Relaxed surfaces of GeSb15Al16 (I-43m)

Miller indices refer to the conventional cell with roughly a = 12.3 Å. A slab's termination, or an adsorbate's site, needn't be the most stable one. Unless it was free, the lattice is the bulk crystal's, which may come from another functional.

A (110) slab (16 Al, 1 Ge and 15 Sb atoms), relaxed in r2SCAN with the first 16 atoms held:
32
Lattice="10.6514 0 0 -3.5505 10.0423 0 0 0 20.8479" pbc="T T F"
Sb 0 0 9.327
Sb 7.084 2.542 9.327
Al 9.758 2.525 9.327
Ge 3.55 5.021 9.327
Al 6.028 5.021 9.327
Al 2.725 7.357 9.327
Sb 0.035 7.526 9.327
Al -0.872 10.041 9.327
Al 2.725 3.853 11.35
Al 6.209 1.247 11.489
Sb 3.541 1.29 11.497
Sb 0.035 3.769 11.497
Al -0.894 6.269 11.489
Sb 7.084 6.261 11.474
Sb 3.541 8.766 11.474
Al 6.209 8.78 11.515
Sb 3.41 1.12 6.994
Sb -0.08 3.588 6.994
Sb 6.921 6.037 6.964
Sb 3.384 8.537 6.964
Al 5.922 0.805 7.726
Al -1.215 5.852 7.726
Al 5.903 8.348 7.699
Al 2.446 3.459 7.823
Al 9.478 2.094 13.128
Al 5.915 4.592 13.133
Al 2.358 7.108 13.133
Al -1.185 9.634 13.128
Sb 3.381 4.781 13.827
Sb 6.956 2.282 13.876
Sb -0.167 7.319 13.876
Sb 6.951 9.83 13.892

A (110) slab (16 Al, 1 Ge and 15 Sb atoms), relaxed in r2SCAN with the first 16 atoms held:
32
Lattice="10.6514 0 0 -3.5505 10.0423 0 0 0 20.8479" pbc="T T F"
Sb 6.956 2.282 5.722
Sb -0.167 7.319 5.722
Sb 6.951 9.83 5.706
Sb 3.381 4.781 5.771
Al 9.478 2.094 6.47
Al 5.915 4.592 6.465
Al 2.358 7.108 6.465
Al -1.185 9.634 6.47
Al 6.209 1.247 8.109
Sb 3.541 1.29 8.101
Sb 0.035 3.769 8.101
Al -0.894 6.269 8.109
Sb 7.084 6.261 8.124
Sb 3.541 8.766 8.124
Al 6.209 8.78 8.083
Al 2.725 3.853 8.248
Ge 3.592 5.08 10.236
Sb 0.005 0.007 10.28
Sb 7.102 2.549 10.283
Sb 0.036 7.545 10.283
Al 2.703 0.051 10.368
Al -0.853 2.566 10.368
Al 6.085 5.063 10.387
Al 2.745 7.425 10.387
Al 2.495 3.528 11.78
Al 5.957 0.838 11.92
Al -1.196 5.896 11.92
Al 5.93 8.386 11.954
Sb 3.449 1.197 12.665
Sb -0.021 3.651 12.665
Sb 6.954 6.084 12.733
Sb 3.418 8.584 12.733

A (110) slab with Cl added as an adsorbate (16 Al, 1 Cl, 1 Ge and 15 Sb atoms), relaxed in r2SCAN with the first 16 atoms held:
33
Lattice="10.6514 0 0 -3.5505 10.0423 0 0 0 20.8479" pbc="T T F"
Sb 3.41 1.12 5.744
Sb -0.08 3.588 5.744
Sb 6.921 6.037 5.714
Sb 3.384 8.537 5.714
Al 5.903 8.348 6.449
Al 5.922 0.805 6.476
Al -1.215 5.852 6.476
Al 2.446 3.459 6.573
Sb 0 0 8.077
Sb 7.084 2.542 8.077
Al 9.758 2.525 8.077
Ge 3.55 5.021 8.077
Al 6.028 5.021 8.077
Al 2.725 7.357 8.077
Sb 0.035 7.526 8.077
Al -0.872 10.041 8.077
Al 2.616 3.725 10.064
Sb 7.161 6.331 10.166
Sb 3.527 8.748 10.236
Sb 3.575 1.236 10.29
Al 6.27 1.294 10.348
Sb -0.045 3.786 10.281
Al -0.808 6.372 10.356
Al 6.213 8.854 10.37
Al 6.167 4.604 11.851
Al 9.488 2.095 11.953
Sb 3.607 5.223 11.98
Al -1.188 9.649 11.974
Al 2.472 7.656 12.468
Sb -0.156 7.364 12.742
Sb 6.975 2.291 12.77
Sb 6.956 9.848 12.751
Cl 3.355 8.496 14.215

A (110) slab with Cl added as an adsorbate (16 Al, 1 Cl, 1 Ge and 15 Sb atoms), relaxed in r2SCAN with the first 16 atoms held:
33
Lattice="10.6514 0 0 -3.5505 10.0423 0 0 0 20.8479" pbc="T T F"
Sb 6.956 2.282 5.722
Sb -0.167 7.319 5.722
Sb 6.951 9.83 5.706
Sb 3.381 4.781 5.771
Al 9.478 2.094 6.47
Al 5.915 4.592 6.465
Al 2.358 7.108 6.465
Al -1.185 9.634 6.47
Al 6.209 1.247 8.109
Sb 3.541 1.29 8.101
Sb 0.035 3.769 8.101
Al -0.894 6.269 8.109
Sb 7.084 6.261 8.124
Sb 3.541 8.766 8.124
Al 6.209 8.78 8.083
Al 2.725 3.853 8.248
Sb 0.094 7.596 10.222
Sb 7.105 2.513 10.316
Al 5.971 4.96 10.28
Ge 3.502 5.066 10.277
Sb 7.075 10.01 10.293
Al 2.67 0.083 10.388
Al -0.848 2.575 10.384
Al 2.81 7.455 10.4
Al 2.487 3.495 11.834
Al -0.942 5.849 11.88
Al 5.912 0.817 11.96
Sb 7.171 6.532 12.06
Al 5.984 8.938 12.538
Sb 3.409 1.155 12.716
Sb -0.033 3.566 12.754
Sb 3.366 8.575 12.768
Cl 6.862 9.828 14.258

A (110) slab with Cl added as an adsorbate (16 Al, 1 Cl, 1 Ge and 15 Sb atoms), relaxed in r2SCAN with the first 16 atoms held:
33
Lattice="10.6514 0 0 -3.5505 10.0423 0 0 0 20.8479" pbc="T T F"
Sb 6.956 2.282 5.722
Sb -0.167 7.319 5.722
Sb 6.951 9.83 5.706
Sb 3.381 4.781 5.771
Al 9.478 2.094 6.47
Al 5.915 4.592 6.465
Al 2.358 7.108 6.465
Al -1.185 9.634 6.47
Al 6.209 1.247 8.109
Sb 3.541 1.29 8.101
Sb 0.035 3.769 8.101
Al -0.894 6.269 8.109
Sb 7.084 6.261 8.124
Sb 3.541 8.766 8.124
Al 6.209 8.78 8.083
Al 2.725 3.853 8.248
Sb 7.185 2.641 10.193
Sb 10.615 0.039 10.302
Al 2.644 0.08 10.312
Ge 3.586 4.888 10.315
Sb 0.006 7.573 10.333
Al -0.799 2.625 10.378
Al 6.08 5.106 10.407
Al 2.711 7.406 10.445
Al 6.079 0.971 11.844
Al -1.309 5.968 11.971
Al 5.846 8.444 11.977
Sb 3.597 1.858 12.113
Al 2.328 4.265 12.462
Sb -0.234 3.703 12.746
Sb 6.851 6.148 12.773
Sb 3.329 8.679 12.769
Cl 3.155 5.165 14.202

A (110) slab (16 Al, 1 Ge and 15 Sb atoms), relaxed in r2SCAN with the first 16 atoms held:
32
Lattice="10.6514 0 0 -3.5505 10.0423 0 0 0 20.8479" pbc="T T F"
Sb 3.41 1.12 5.744
Sb -0.08 3.588 5.744
Sb 6.921 6.037 5.714
Sb 3.384 8.537 5.714
Al 5.903 8.348 6.449
Al 5.922 0.805 6.476
Al -1.215 5.852 6.476
Al 2.446 3.459 6.573
Sb 0 0 8.077
Sb 7.084 2.542 8.077
Al 9.758 2.525 8.077
Ge 3.55 5.021 8.077
Al 6.028 5.021 8.077
Al 2.725 7.357 8.077
Sb 0.035 7.526 8.077
Al -0.872 10.041 8.077
Al 2.742 3.879 10.184
Sb 7.094 6.28 10.228
Sb 3.558 8.784 10.227
Sb 3.556 1.293 10.255
Al 6.246 1.292 10.338
Sb 0.032 3.784 10.255
Al -0.866 6.318 10.336
Al 6.244 8.828 10.359
Al 9.504 2.129 11.922
Al 5.932 4.632 11.914
Al 2.386 7.143 11.912
Al -1.16 9.67 11.92
Sb 3.401 4.819 12.641
Sb 6.988 2.337 12.701
Sb -0.13 7.365 12.7
Sb 6.984 9.874 12.721

A (110) slab (16 Al, 1 Ge and 15 Sb atoms), relaxed in HSE06+D4 with the first 16 atoms held:
32
Lattice="10.6514 0 0 -3.5505 10.0423 0 0 0 20.8479" pbc="T T F"
Sb 3.41 1.12 5.744
Sb -0.08 3.588 5.744
Sb 6.921 6.037 5.714
Sb 3.384 8.537 5.714
Al 5.903 8.348 6.449
Al 5.922 0.805 6.476
Al -1.215 5.852 6.476
Al 2.446 3.459 6.573
Sb 0 0 8.077
Sb 7.084 2.542 8.077
Al 9.758 2.525 8.077
Ge 3.55 5.021 8.077
Al 6.028 5.021 8.077
Al 2.725 7.357 8.077
Sb 0.035 7.526 8.077
Al -0.872 10.041 8.077
Sb 3.562 1.3 10.22
Sb 0.038 3.792 10.22
Al 2.737 3.871 10.157
Sb 7.101 6.29 10.184
Sb 3.563 8.792 10.184
Al 6.243 1.285 10.297
Al -0.869 6.315 10.297
Al 6.24 8.825 10.317
Al 9.491 2.108 11.821
Al 5.921 4.608 11.802
Al 2.371 7.119 11.802
Al -1.176 9.651 11.821
Sb 6.991 2.336 12.632
Sb 3.41 4.822 12.577
Sb -0.127 7.37 12.632
Sb 6.982 9.873 12.651
